Relaxed structures from a DFT study of one Xe atom in borophosphosilicate glass with three B and two P to 14 Si (modelled as Si28B6P4O75)

They can include metastable forms, forms that only their symmetry keeps from distorting, and reference structures, such as a clean host or a free molecule. Many lattices were held, and may come from another functional. Learned potentials proposed many of the starting structures, and made any amorphous part.

A cell of the film with one added Xe (6 B, 75 O, 4 P, 28 Si and 1 Xe atoms), relaxed in r2SCAN+rVV10:
114
Lattice="11.6022 -0.2262 0.2442 -0.2275 11.764 -0.137 0.246 -0.1383 11.7051" pbc="T T T"
B 4.779 0.945 0.094
Si 5.925 8.426 0.125
O 4.958 9.665 0.447
O 5.283 7.012 0.597
O 9.715 3.604 0.71
O 8.07 10.791 0.743
O 2.599 3.458 0.802
Si 9.157 0.392 0.915
Si 10.225 5.117 0.979
O 2.251 7.724 1.044
O 7.305 8.581 0.966
P 1.755 9.095 1.181
O 0.152 5.398 1.254
O 4.72 0.419 1.364
B 7.903 9.682 1.517
Si 4.325 10.607 1.571
O 2.769 10.133 1.753
O 4.471 4.805 1.852
Si 5.431 6.105 1.935
P 3.056 4.151 1.991
O 6.954 5.541 2.009
O 9.322 5.851 2.086
O 0.503 9.216 2.109
Xe 1.08 0.929 2.296
B 0.935 5.891 2.261
O 9.375 0.871 2.468
O 2.16 5.315 2.548
B 8.066 6.183 2.482
O 8.325 9.683 2.808
O 5.109 10.348 2.95
O 0.482 6.812 3.172
O 5.057 6.964 3.247
O 3.209 3.237 3.254
O 7.92 7.168 3.402
Si 0.141 8.359 3.466
Si 8.626 8.536 3.911
P 9.048 0.855 4
O 7.49 1.039 4.036
O 10.201 8.319 4.036
O 5.224 2.173 4.511
O 9.543 2.259 4.524
Si 4.693 10.281 4.511
O 3.109 10.523 4.61
O 9.359 11.509 4.637
Si 3.746 2.776 4.714
O 0.992 8.976 4.661
Si 5.016 7.239 4.836
O 5.051 8.833 5.106
Si 6.3 1.162 5.152
O 0.269 1.96 5.339
O 5.482 11.45 5.291
O 2.836 1.614 5.352
O 1.387 5.11 5.428
O 3.636 6.629 5.401
O 7.944 8.761 5.362
Si 1.863 10.014 5.51
O 6.309 6.65 5.64
O 3.757 4.049 5.712
O 10.737 4.185 5.69
B 0.081 5.338 5.723
Si 10.532 2.584 5.791
Si 2.869 5.368 6.04
O 1.084 11.359 5.967
Si 1.465 1.204 6.11
Si 7.494 7.537 6.33
O 6.803 1.777 6.557
O 11.333 6.307 6.565
O 8.838 6.602 6.596
O 2.452 9.139 6.731
O 9.923 2.29 7.25
P 10.168 7.054 7.314
O 10.413 8.485 7.389
O 1.443 1.788 7.612
O 2.693 5.603 7.613
O 6.965 8.034 7.759
Si 6.743 1.425 8.137
Si 3.055 9.252 8.208
O 5.684 0.241 8.407
O 4.475 8.525 8.368
O 3.155 10.831 8.534
O 8.182 0.914 8.618
Si 9.619 1.634 8.688
O 10.063 6.344 8.719
Si 5.819 7.776 8.857
O 6.337 2.71 9.032
O 10.643 0.489 9.127
O 3.587 1.673 9.065
Si 2.044 2.15 9.068
Si 2.212 5.3 9.127
O 5.552 6.196 9.109
Si 4.306 0.24 9.236
O 1.997 8.603 9.237
O 1.987 3.722 9.304
O 0.808 5.991 9.44
O 0.293 10.63 9.6
O 9.645 2.781 9.847
B 4.697 5.508 9.934
O 3.383 5.882 10.062
Si 11.016 6.442 10.052
Si 0.844 9.246 10.149
O 1.196 1.376 10.211
O 6.398 8.348 10.247
Si 11.575 0.093 10.376
Si 6.133 3.184 10.576
O 5.102 4.399 10.591
O 11.253 7.958 10.552
O 4.542 -0.009 10.811
O 7.561 3.679 11.17
Si 8.942 2.86 11.314
O 10.269 5.698 11.251
O 5.584 2.013 11.547
O 1.506 9.643 11.589
O 10.789 0.057 11.803
O 8.553 1.373 11.838

A cell of the film with one added Xe (6 B, 75 O, 4 P, 28 Si and 1 Xe atoms), relaxed in r2SCAN+rVV10:
114
Lattice="11.6022 -0.2262 0.2442 -0.2275 11.764 -0.137 0.246 -0.1383 11.7051" pbc="T T T"
B 4.795 1.01 0.108
O 0.813 9.72 0.148
Si 5.81 8.491 0.185
O 4.797 9.714 0.441
O 5.142 7.072 0.615
O 2.469 3.52 0.694
O 9.829 3.55 0.727
Si 10.378 5.052 0.933
O 8.218 10.754 0.878
Si 9.257 0.384 0.962
O 7.137 8.67 1.1
O 2.309 7.945 1.231
O 4.786 0.492 1.38
P 1.652 9.245 1.364
O 0.111 5.33 1.581
O 9.249 5.98 1.594
B 7.922 9.656 1.63
Si 4.216 10.702 1.559
O 6.9 5.527 1.725
O 2.593 10.466 1.657
O 4.432 4.721 1.785
P 3.022 4.057 1.923
Si 5.375 6.044 1.858
B 8.037 6.096 2.201
O 9.421 0.928 2.51
B 0.989 5.809 2.492
O 0.578 9.314 2.491
O 2.209 5.184 2.677
O 8.015 3.044 2.889
O 8.414 9.506 2.896
O 3.199 2.965 3.037
O 4.925 10.337 2.954
O 5.086 6.787 3.259
O 7.946 6.894 3.304
O 0.702 6.803 3.385
P 8.574 1.838 3.48
Si 0.172 8.288 3.704
Si 8.624 8.231 3.882
O 7.52 0.848 4.103
O 10.194 8.025 4.089
O 5.227 2.017 4.392
Si 3.765 2.657 4.533
Si 4.636 10.171 4.533
O 9.517 2.081 4.682
Si 4.999 7.126 4.827
O 3.049 10.28 4.753
O 5.116 8.726 5.039
O 0.8 8.927 5.02
Si 6.269 1.051 5.142
O 2.863 1.564 5.301
O 0.303 1.849 5.275
O 7.914 8.423 5.318
O 5.433 11.347 5.307
O 3.825 4.032 5.365
O 3.569 6.625 5.39
O 10.81 4.101 5.54
O 1.417 5.037 5.612
B 0.09 5.258 5.729
O 6.203 6.476 5.722
Si 1.824 9.92 5.746
Si 10.598 2.519 5.787
Si 2.97 5.255 5.985
Si 1.517 1.193 6.117
Xe 9.431 10.931 6.096
O 1.166 11.352 6.127
Si 7.43 7.313 6.385
O 6.713 1.742 6.538
O 11.234 6.211 6.518
O 8.717 6.315 6.707
O 2.347 9.069 7.013
O 10.121 2.369 7.318
P 10.059 6.827 7.355
O 10.191 8.27 7.471
O 1.475 1.887 7.573
O 3.11 5.232 7.582
O 6.97 7.982 7.772
Si 6.767 1.514 8.142
O 4.527 8.575 8.448
Si 3.106 9.312 8.407
O 3.229 10.918 8.508
O 5.765 0.319 8.552
O 8.239 1.066 8.579
Si 9.708 1.698 8.724
O 10.108 6.076 8.74
O 1.053 6.164 8.947
Si 5.864 7.809 8.928
O 3.619 1.77 9.016
O 6.372 2.828 9.004
Si 2.362 5.24 9.014
Si 2.055 2.189 9.057
O 10.644 0.492 9.216
O 5.615 6.234 9.197
Si 4.326 0.339 9.268
O 1.887 3.746 9.374
O 2.212 8.775 9.636
O 0.284 10.595 9.647
O 9.754 2.821 9.889
Si 11.262 6.325 9.887
B 4.761 5.525 9.994
O 3.427 5.844 10.056
O 1.275 1.325 10.177
O 6.419 8.408 10.322
Si 0.815 9.235 10.282
Si 11.623 0.081 10.426
O 11.309 7.859 10.376
Si 6.222 3.228 10.581
O 5.196 4.445 10.68
O 4.432 0.096 10.861
O 7.664 3.657 11.172
O 10.941 5.428 11.151
Si 9.03 2.827 11.35
O 5.666 2.029 11.509
O 8.649 1.311 11.806
O 10.921 0.068 11.901

A cell of the film with one added Xe (6 B, 75 O, 4 P, 28 Si and 1 Xe atoms), relaxed in r2SCAN+rVV10:
114
Lattice="11.6022 -0.2262 0.2442 -0.2275 11.764 -0.137 0.246 -0.1383 11.7051" pbc="T T T"
O 1.071 9.926 -0.039
Si 5.722 8.43 0.164
O 4.673 9.588 0.525
O 5.223 6.963 0.645
O 2.502 3.44 0.808
O 9.693 3.71 0.775
O 8.179 10.848 0.849
O 7.12 8.739 0.932
Si 9.301 0.423 0.968
Si 10.217 5.224 0.975
O 2.18 7.921 1.112
O 4.664 0.411 1.284
O 0.137 5.498 1.264
P 1.604 9.26 1.253
B 7.817 9.742 1.555
Si 4.156 10.648 1.603
O 2.554 10.365 1.831
O 4.435 4.718 1.874
P 2.99 4.114 1.996
O 6.932 5.498 2.005
Si 5.392 6.028 1.957
O 9.281 5.997 2.029
O 0.343 9.303 2.169
B 0.928 5.939 2.285
O 9.514 0.918 2.525
O 2.145 5.327 2.547
B 8.011 6.203 2.47
O 8.171 9.656 2.869
O 4.953 10.405 2.975
O 3.099 3.171 3.246
O 0.494 6.856 3.208
O 5.016 6.87 3.274
O 7.812 7.151 3.417
Si 0.05 8.381 3.5
Si 8.527 8.509 3.949
P 9.08 0.807 4.032
O 7.513 0.961 4.004
O 10.1 8.258 4.048
O 5.216 2.108 4.409
Si 4.653 10.259 4.556
O 9.379 11.43 4.63
O 9.494 2.194 4.65
Si 3.745 2.722 4.669
O 0.891 9.01 4.688
Si 5.015 7.196 4.85
O 3.082 10.443 4.784
Si 6.302 1.132 5.1
O 5.081 8.797 5.07
O 2.862 1.554 5.337
O 0.305 1.926 5.279
O 5.483 11.429 5.3
O 10.815 4.191 5.425
O 1.451 5.06 5.422
O 3.638 6.617 5.45
O 7.895 8.7 5.43
B 0.136 5.307 5.621
Si 1.773 9.971 5.606
O 3.815 4.007 5.654
O 6.292 6.578 5.656
Si 10.615 2.622 5.755
Si 2.924 5.309 6.045
O 1.045 11.354 6.032
Si 1.484 1.189 6.106
Si 7.479 7.439 6.367
O 6.789 1.817 6.482
O 11.356 6.217 6.54
O 8.85 6.526 6.577
O 2.229 9.037 6.842
P 10.197 7.002 7.246
O 10.457 8.431 7.23
O 10.19 2.547 7.31
O 1.489 1.821 7.59
O 2.767 5.487 7.626
O 6.951 7.855 7.824
Si 6.85 1.538 8.077
O 4.419 8.3 8.184
Si 3.088 9.197 8.185
O 3.418 10.775 8.286
O 5.907 0.285 8.456
O 8.351 1.162 8.476
Si 9.771 1.869 8.712
O 10.103 6.364 8.683
O 3.7 1.621 8.919
Si 5.73 7.634 8.851
Si 2.161 2.108 9.036
O 6.398 2.809 8.974
Si 4.448 0.201 9.126
Si 2.248 5.242 9.134
O 5.558 6.05 9.144
O 10.775 0.739 9.229
O 2.062 3.666 9.352
O 0.844 5.959 9.382
O 2.176 8.746 9.432
Xe 8.628 9.956 9.406
O 0.315 10.678 9.527
O 9.685 2.979 9.894
B 4.683 5.416 9.987
Si 11.074 6.456 10.001
O 3.385 5.848 10.101
O 1.413 1.302 10.225
Si 0.875 9.329 10.165
O 6.079 8.309 10.27
Si 11.69 0.151 10.416
Si 6.154 3.15 10.549
O 11.34 7.977 10.453
O 4.526 -0.097 10.715
O 5.054 4.304 10.656
O 7.544 3.645 11.219
O 10.315 5.761 11.221
O 5.635 1.892 11.414
Si 8.975 2.92 11.36
B 5.016 0.724 11.698
O 8.715 1.394 11.846
O 10.953 0.089 11.876

A cell of the film with one added Xe (6 B, 75 O, 4 P, 28 Si and 1 Xe atoms), relaxed in r2SCAN+rVV10:
114
Lattice="11.6022 -0.2262 0.2442 -0.2275 11.764 -0.137 0.246 -0.1383 11.7051" pbc="T T T"
Si 6.012 8.477 0.064
O 10.579 0.426 0.232
O 8.257 1.575 0.265
O 5.071 9.753 0.336
O 5.339 7.08 0.539
O 9.822 3.606 0.644
O 8.158 10.837 0.747
O 2.638 3.402 0.823
O 7.389 8.621 0.907
Si 9.167 0.476 1.008
Si 10.267 5.126 0.954
O 0.199 5.44 1.221
O 4.875 0.511 1.341
P 2.018 8.98 1.326
O 2.797 10.33 1.442
Si 4.401 10.689 1.447
B 7.959 9.718 1.494
O 4.442 4.887 1.752
O 2.77 7.805 1.76
O 6.963 5.553 1.927
Si 5.445 6.152 1.866
P 3.098 4.132 1.99
O 9.338 5.775 2.088
O 0.682 9.196 2.123
B 0.942 5.84 2.299
Xe 1.119 0.937 2.36
B 8.079 6.159 2.434
O 9.398 0.906 2.566
O 2.13 5.208 2.605
O 8.324 9.705 2.8
O 5.111 10.339 2.849
O 3.384 3.243 3.248
O 0.49 6.777 3.186
O 5.124 6.962 3.209
O 7.948 7.158 3.342
Si 0.19 8.339 3.455
O 10.235 8.336 3.915
Si 8.651 8.524 3.856
P 9.05 0.836 4.085
O 7.488 0.972 4.074
Si 4.64 10.278 4.391
O 3.041 10.48 4.378
O 9.509 2.236 4.656
O 5.316 2.271 4.67
O 0.955 8.927 4.726
O 9.381 11.484 4.699
Si 3.807 2.821 4.758
Si 4.987 7.255 4.777
O 5.021 8.853 5.025
Si 6.311 1.123 5.198
O 5.352 11.46 5.228
O 2.894 1.629 5.344
O 0.323 1.989 5.304
O 3.583 6.647 5.295
O 7.975 8.743 5.306
Si 1.886 10.027 5.421
O 1.318 5.106 5.457
O 6.262 6.678 5.619
O 3.702 4.093 5.749
B 0.019 5.31 5.808
Si 10.546 2.495 5.902
O 1.118 11.37 5.889
O 10.688 4.108 5.956
Si 2.814 5.428 6.009
Si 1.509 1.212 6.071
Si 7.455 7.565 6.29
O 11.255 6.33 6.524
O 6.933 1.585 6.607
O 8.757 6.592 6.625
O 2.635 9.276 6.633
O 10.016 1.991 7.329
P 10.1 7.054 7.31
O 10.318 8.488 7.387
O 1.446 1.741 7.591
O 2.661 5.768 7.571
O 6.896 8.165 7.665
Si 6.835 1.296 8.192
Si 3.047 9.382 8.171
O 5.674 0.214 8.478
O 4.459 8.688 8.482
O 3.075 10.949 8.57
O 8.232 0.7 8.72
O 10.05 6.317 8.707
Si 9.703 1.359 8.774
Si 5.815 7.88 8.816
O 3.606 1.785 9.02
Si 2.044 2.216 9.014
O 6.486 2.654 9
O 5.512 6.296 8.986
O 1.869 8.7 9.025
O 1.938 3.799 9.144
Si 2.204 5.38 9.074
O 10.732 0.219 9.266
Si 4.271 0.332 9.258
O 0.829 6.085 9.482
B 4.732 5.551 9.831
O 9.737 2.557 9.883
O 3.406 5.861 10.031
Si 10.996 6.495 10.033
O 1.217 1.501 10.205
O 6.507 8.352 10.189
Si 0.926 9.146 10.241
O 0.582 10.694 10.256
O 5.228 4.455 10.446
O 11.179 8.044 10.449
Si 6.247 3.234 10.5
Si 11.686 0.129 10.575
O 4.465 0.142 10.847
O 7.685 3.728 11.074
Si 9.007 2.832 11.309
O 10.285 5.762 11.26
O 5.659 2.114 11.507
O 1.798 8.774 11.563
B 5.074 0.93 11.79

A cell of the film with one added Xe (6 B, 75 O, 4 P, 28 Si and 1 Xe atoms), relaxed in r2SCAN+rVV10:
114
Lattice="11.6022 -0.2262 0.2442 -0.2275 11.764 -0.137 0.246 -0.1383 11.7051" pbc="T T T"
O 1.457 8.796 0.04
Si 5.721 8.598 0.092
O 4.723 9.835 0.339
O 10.719 0.47 0.367
O 8.329 1.537 0.392
O 5.057 7.184 0.543
O 2.519 3.36 0.738
O 9.734 3.663 0.727
O 8.284 10.787 0.681
Si 10.232 5.189 0.865
O 7.077 8.774 0.953
Si 9.271 0.426 1.082
O 0.141 5.47 1.204
O 4.668 0.632 1.289
Si 4.122 10.835 1.444
P 1.868 9.132 1.496
B 7.872 9.754 1.465
O 2.484 10.578 1.466
O 4.385 4.82 1.624
O 6.901 5.707 1.601
O 9.265 6.041 1.824
Si 5.334 6.141 1.76
P 3.032 4.073 1.895
O 2.756 8.137 2.099
B 7.978 6.311 2.195
O 0.484 9.265 2.221
B 0.899 5.827 2.281
O 2.103 5.185 2.536
O 9.46 0.73 2.674
O 8.282 9.713 2.761
O 4.86 10.5 2.832
O 3.326 3.134 3.118
O 5.088 6.738 3.219
O 0.475 6.764 3.18
O 7.782 7.209 3.197
Si 0.053 8.294 3.498
Si 8.528 8.51 3.813
O 10.085 8.18 3.937
O 7.471 0.691 4.117
P 9.04 0.58 4.173
Si 4.453 10.238 4.368
O 5.234 2.014 4.531
Xe 7.483 4.217 4.462
O 2.861 10.425 4.455
Si 3.763 2.665 4.615
Si 4.883 7.178 4.741
O 9.448 1.959 4.804
O 0.77 8.88 4.791
O 9.37 11.21 4.758
O 4.859 8.777 4.857
Si 6.245 0.935 5.179
O 2.827 1.507 5.233
O 0.292 1.862 5.213
O 3.485 6.547 5.241
O 7.831 8.736 5.252
O 5.245 11.306 5.292
O 1.274 4.967 5.472
Si 1.722 9.944 5.5
O 3.704 3.963 5.575
O 6.12 6.747 5.719
Si 10.544 2.346 5.944
O 10.646 3.964 5.937
Si 2.806 5.268 5.932
Si 1.474 1.145 6.041
B 11.567 4.957 6.016
O 1.023 11.314 6.001
Si 7.377 7.597 6.304
O 11.168 6.226 6.394
O 6.852 1.475 6.572
O 8.69 6.608 6.557
O 2.43 9.139 6.7
P 10.07 7.025 7.191
O 10.35 8.449 7.235
O 10.137 1.891 7.425
O 1.427 1.806 7.514
O 2.797 5.521 7.513
O 6.965 8.199 7.734
Si 6.83 1.273 8.175
Si 3.028 9.373 8.161
O 4.477 8.711 8.299
O 3.066 10.969 8.422
O 5.695 0.198 8.564
O 10.032 6.328 8.606
O 8.234 0.697 8.711
Si 5.794 7.94 8.808
Si 9.724 1.292 8.861
O 3.605 1.803 8.883
O 6.506 2.679 8.911
Si 2.033 2.2 8.96
Si 2.233 5.31 9.006
O 5.526 6.355 8.999
Si 4.225 0.342 9.195
O 1.873 3.763 9.225
O 0.873 6.122 9.214
O 2.036 8.713 9.231
O 10.694 0.122 9.411
B 4.742 5.571 9.797
Si 11.045 6.469 9.883
O 9.761 2.488 9.97
O 3.403 5.841 9.979
O 1.274 1.406 10.14
O 6.301 8.49 10.23
Si 6.243 3.22 10.423
O 5.26 4.473 10.39
O 11.231 7.992 10.39
Si 0.966 9.092 10.355
O 0.605 10.636 10.387
Si 11.732 0.081 10.662
O 4.26 0.18 10.8
O 7.667 3.636 11.069
O 10.395 5.635 11.073
O 5.594 2.087 11.368
Si 9 2.789 11.379
B 4.909 0.975 11.71

A cell of the film with one added Xe (6 B, 75 O, 4 P, 28 Si and 1 Xe atoms), relaxed in r2SCAN+rVV10:
114
Lattice="11.586 -0.1033 0.2494 -0.1051 11.793 0.2544 0.2481 0.2535 11.7058" pbc="T T T"
O 8.395 1.184 0.423
Si 7.295 2.385 0.417
O -0.016 9.676 0.449
Si 1.85 6.986 0.722
O 2.155 8.605 0.801
O 0.27 6.737 0.886
O 1.897 11.069 0.932
O 5.911 1.776 1.026
O 9.565 8.007 1.07
Si 5.432 10.338 1.189
O 7.027 10.658 1.236
O 7.791 3.618 1.313
B 5.945 7.681 1.33
O 5.194 8.799 1.607
O 0.104 0.906 1.699
O 9.577 5.447 1.8
Si 10.392 6.809 1.791
O 2.713 6.268 1.889
Si 8.962 4.06 2.334
O 4.779 11.348 2.277
Si 1.311 11.815 2.266
Si 5.53 1.008 2.397
O 10.046 2.859 2.363
O 6.148 6.801 2.353
O 2.565 1 2.494
O 9.354 0.279 2.937
Si 10.525 1.415 2.887
O 6.84 0.877 3.3
O 4.538 1.889 3.323
O 10.664 7.325 3.338
O 0.989 10.712 3.4
B 3.196 1.693 3.456
Si 2.733 6.24 3.511
O 8.299 4.284 3.786
Si 5.707 7.061 3.908
Si 8.122 0.233 3.987
O 1.412 7.127 3.952
O 2.561 4.78 4.141
O 4.097 6.891 4.062
O 11.001 1.597 4.448
O 11.287 5.112 4.422
P 11.492 6.554 4.424
O 6.073 8.543 4.393
O 2.545 2.217 4.524
B 1.425 10.492 4.673
O 7.725 10.523 4.739
O 6.544 6.026 4.801
Si 7.561 4.816 5.11
O 2.684 10.867 5.055
O 8.528 1.178 5.243
Si 2.83 3.639 5.244
Si 6.504 9.705 5.408
O 0.539 9.903 5.526
O 5.26 10.728 5.622
Si 10 1.628 5.725
O 4.359 3.826 5.734
O 11.109 7.306 5.722
O 6.724 3.603 5.762
B 5.497 3.185 6.16
O 8.678 5.284 6.208
Si 0.29 8.549 6.348
Si 3.772 10.739 6.259
O 9.993 3.033 6.48
O 1.806 3.655 6.503
O 10.485 0.499 6.804
O 1.701 7.955 6.822
O 6.985 9.052 6.807
O 3.697 0.182 7.012
O 5.446 2.109 6.989
O 3.605 9.362 7.067
Si 9.437 4.318 7.272
B 2.778 8.407 7.543
O 0.878 1.388 7.729
O 10.865 8.713 7.794
Si 4.348 1.362 7.907
Si 1.696 2.799 7.873
O 10.749 5.025 7.968
P 11.023 0.731 8.261
O 3.16 2.362 8.368
O 8.381 3.923 8.414
Si 7.261 9.352 8.366
O 8.723 10.035 8.556
O 3.067 7.827 8.726
O 0.86 3.694 8.934
O 5.821 4.467 8.894
O 1.042 6.13 8.903
Si 10.256 9.682 8.903
O 6.077 10.317 8.895
O 3.564 5.276 8.966
O 11.149 11.053 8.984
O 10.203 1.542 9.149
O 5.091 0.822 9.225
O 7.269 7.993 9.226
P 11.56 4.886 9.313
B 4.891 5.384 9.297
Si 2.55 6.476 9.424
Si 7.326 4.283 9.557
O 5.25 6.481 10.049
Si 5.874 11.416 10.066
O 7.697 5.676 10.315
O 10.411 8.906 10.309
Si 6.764 6.992 10.378
O 2.033 10.194 10.351
O 10.772 4.933 10.531
O 7.37 11.854 10.517
O 7.219 3.099 10.625
O 2.551 6.661 11.014
O 5.134 10.827 11.388
Xe 3.108 3.357 11.747
O 6.737 7.739 11.801
Si 10.349 9.453 11.821
P 1.741 10.089 11.77
O 9.542 10.833 11.792
Si 8.218 11.727 11.893

A cell of the film with one added Xe (6 B, 75 O, 4 P, 28 Si and 1 Xe atoms), relaxed in r2SCAN+rVV10:
114
Lattice="11.586 -0.1033 0.2494 -0.1051 11.793 0.2544 0.2481 0.2535 11.7058" pbc="T T T"
O 8.533 1.029 0.443
Si 7.462 2.258 0.436
O 1.624 11.108 0.653
Si 1.901 7.045 0.82
O 2.127 8.682 0.874
O 6.08 1.627 1.023
O 0.337 6.694 0.985
O 9.599 7.846 0.985
O 7.946 3.486 1.344
Si 5.456 10.305 1.326
O 7.064 10.558 1.302
B 5.936 7.653 1.446
O 5.168 8.764 1.692
Si 1.463 0.033 1.835
Si 10.441 6.757 1.848
O 0.098 0.884 1.884
O 9.677 5.358 1.855
O 2.733 1.002 1.955
O 2.771 6.348 1.989
Si 5.634 0.998 2.446
Si 9.002 4.016 2.444
O 6.115 6.785 2.48
O 4.914 11.295 2.483
O 10.087 2.835 2.63
B 3.195 1.762 2.979
Si 10.558 1.374 3.116
O 4.534 1.964 3.11
O 9.349 0.279 3.151
O 1.276 10.698 3.234
O 10.65 7.346 3.376
O 6.853 0.989 3.486
Si 2.715 6.268 3.619
O 8.197 4.341 3.796
O 2.364 2.304 3.881
Si 5.659 7.096 4.025
O 1.384 7.152 4.021
Si 8.11 0.296 4.196
O 2.528 4.799 4.197
O 4.052 6.951 4.198
O 11.202 5.178 4.546
P 11.466 6.61 4.516
O 6.078 8.583 4.466
B 1.512 10.556 4.568
O 11.042 1.526 4.674
O 6.456 6.042 4.928
Si 2.744 3.421 5.001
O 7.667 10.599 4.956
Si 7.471 4.815 5.149
O 2.666 11.045 5.104
O 0.556 9.934 5.312
O 8.548 1.249 5.44
O 4.269 3.46 5.533
Si 6.43 9.732 5.531
O 5.186 10.749 5.723
O 6.637 3.583 5.758
O 11.095 7.415 5.782
Si 10.029 1.673 5.931
B 5.439 3.05 6.112
O 1.777 2.923 6.197
O 8.605 5.285 6.219
Si 0.097 8.805 6.348
Si 3.691 10.78 6.334
O 10.073 3.121 6.616
O 1.455 5.634 6.73
O 6.81 9.044 6.944
O 3.419 9.359 7.025
O 3.663 0.183 7.143
O 10.465 0.586 7.067
O 5.466 2.085 7.078
Si 9.441 4.433 7.305
O 1.254 8.433 7.386
O 10.404 9.144 7.446
B 2.582 8.523 7.691
Si 1.71 2.595 7.764
P 0.638 5.272 7.886
Si 4.351 1.371 8.002
O 10.677 5.314 7.963
O 0.896 1.222 8.102
O 3.167 2.405 8.405
O 0.831 3.803 8.41
P 10.977 0.731 8.545
O 8.426 4.036 8.48
Si 7.049 9.35 8.506
O 3.114 7.703 8.628
O 8.438 10.163 8.706
Si 9.98 9.745 8.859
O 5.833 4.413 9.079
O 5.839 10.25 9.086
O 3.561 5.206 9.195
O 1.012 6.101 9.166
O 10.941 11.024 9.225
O 7.181 7.974 9.333
O 5.052 0.852 9.351
O 10.212 1.595 9.429
B 4.892 5.318 9.495
Si 2.586 6.48 9.524
Si 7.373 4.277 9.656
O 10.189 8.718 10.102
O 5.256 6.416 10.244
O 2.238 10.015 10.244
Si 5.765 11.41 10.218
O 7.73 5.666 10.44
Si 6.763 6.964 10.513
O 7.292 11.805 10.608
O 7.404 3.036 10.661
O 2.62 6.808 11.087
Si 10.29 9.242 11.634
P 1.737 10.01 11.608
O 5.059 10.89 11.583
Xe 1.395 3.615 11.703
O 9.488 10.627 11.714
O 0.225 9.696 11.77
O 6.773 7.712 11.935
Si 8.231 11.597 11.915

A cell of the film with one added Xe (6 B, 75 O, 4 P, 28 Si and 1 Xe atoms), relaxed in r2SCAN+rVV10:
114
Lattice="11.586 -0.1033 0.2494 -0.1051 11.793 0.2544 0.2481 0.2535 11.7058" pbc="T T T"
Si 7.573 2.649 0.243
O 8.625 1.415 0.258
Xe 7.994 7.744 0.373
P 1.841 9.946 0.63
O 2.142 8.411 0.73
Si 1.997 6.785 0.813
Si 5.583 10.595 0.889
O 6.243 2.176 1.031
O 8.153 3.95 0.983
B 5.301 7.816 1.075
O 7.19 10.923 1.095
O 0.487 6.424 1.194
O 10.578 8.433 1.347
O 5.182 9.127 1.433
O 4.902 11.708 1.842
O 9.668 5.772 1.954
O 2.947 6.225 1.978
Si 10.737 6.97 2.035
O 5.584 6.921 2.083
O 1.27 10.311 2.054
Si 5.541 1.322 2.18
O 10.26 3.034 2.206
Si 9.177 4.242 2.193
O 11.533 0.737 2.262
O 2.511 0.75 2.488
O 4.317 2.197 2.778
O 9.023 0.671 2.938
Si 1.034 11.73 2.853
Si 10.362 1.61 2.962
B 3.166 1.649 3.252
O 6.495 1.088 3.467
O 8.384 4.117 3.604
Si 2.85 6.047 3.58
O 10.879 7.34 3.631
Si 5.659 7.03 3.706
Si 7.834 0.393 4.009
O 2.561 4.533 3.997
O 1.552 6.898 4.11
O 6.044 8.49 4.232
O 11.342 4.925 4.317
O 6.76 6.028 4.302
P 0.053 6.431 4.311
O 4.176 6.645 4.257
O 0.649 11.317 4.348
O 10.66 1.873 4.547
O 2.707 1.995 4.494
O 7.449 10.622 4.553
Si 7.645 4.807 4.852
Si 2.882 3.464 5.153
Si 6.408 9.633 5.293
B 1.171 10.476 5.274
O 8.299 1.061 5.413
O 6.74 3.695 5.593
O 4.381 3.841 5.627
O 0.325 9.499 5.703
O 5.055 10.422 5.701
O 2.45 10.614 5.703
Si 9.742 1.626 5.852
B 5.538 3.22 6.009
O 8.754 5.295 5.955
O 11.324 6.824 5.991
O 1.86 3.487 6.409
Si 0.423 8.148 6.56
O 7.064 8.981 6.635
Si 3.757 10.554 6.646
O 10.46 0.489 6.782
O 5.491 2.13 6.814
O 9.584 2.922 6.765
O 1.97 7.815 6.862
Si 9.229 4.411 7.237
O 3.825 11.882 7.533
O 1.012 1.212 7.586
O 3.653 9.295 7.679
Si 1.758 2.667 7.8
Si 4.54 1.434 7.924
B 2.731 8.33 7.895
O 10.612 4.927 7.972
O 11.117 8.2 8.125
P 11.187 0.499 8.168
Si 7.336 9.404 8.173
O 3.24 2.328 8.349
O 8.007 4.46 8.267
O 8.924 9.647 8.391
O 6.52 10.77 8.452
O 11.373 10.757 8.599
O 0.786 3.528 8.776
O 3.145 5.165 8.832
O 5.424 4.324 8.893
B 4.509 5.338 8.913
Si 10.432 9.436 8.884
O 4.887 6.647 9.075
O 2.492 7.841 9.143
O 5.521 1.12 9.169
O 6.834 8.313 9.248
O 10.493 1.125 9.281
P 11.338 4.57 9.326
O 0.682 5.927 9.269
Si 6.971 4.465 9.483
Si 2.231 6.305 9.58
Si 6.358 11.653 9.805
Si 6.042 7.185 10.081
O 6.996 5.879 10.279
O 7.866 11.934 10.341
O 10.444 4.312 10.44
O 10.525 9.064 10.438
O 7.316 3.257 10.463
O 5.628 10.847 10.991
O 2.579 6.279 11.151
O 0.827 10.343 11.429
O 5.333 7.644 11.473
Si 10.855 9.777 11.842
Si 8.534 11.908 11.832
O 3.203 10.997 11.874
O 9.906 11.057 12.023
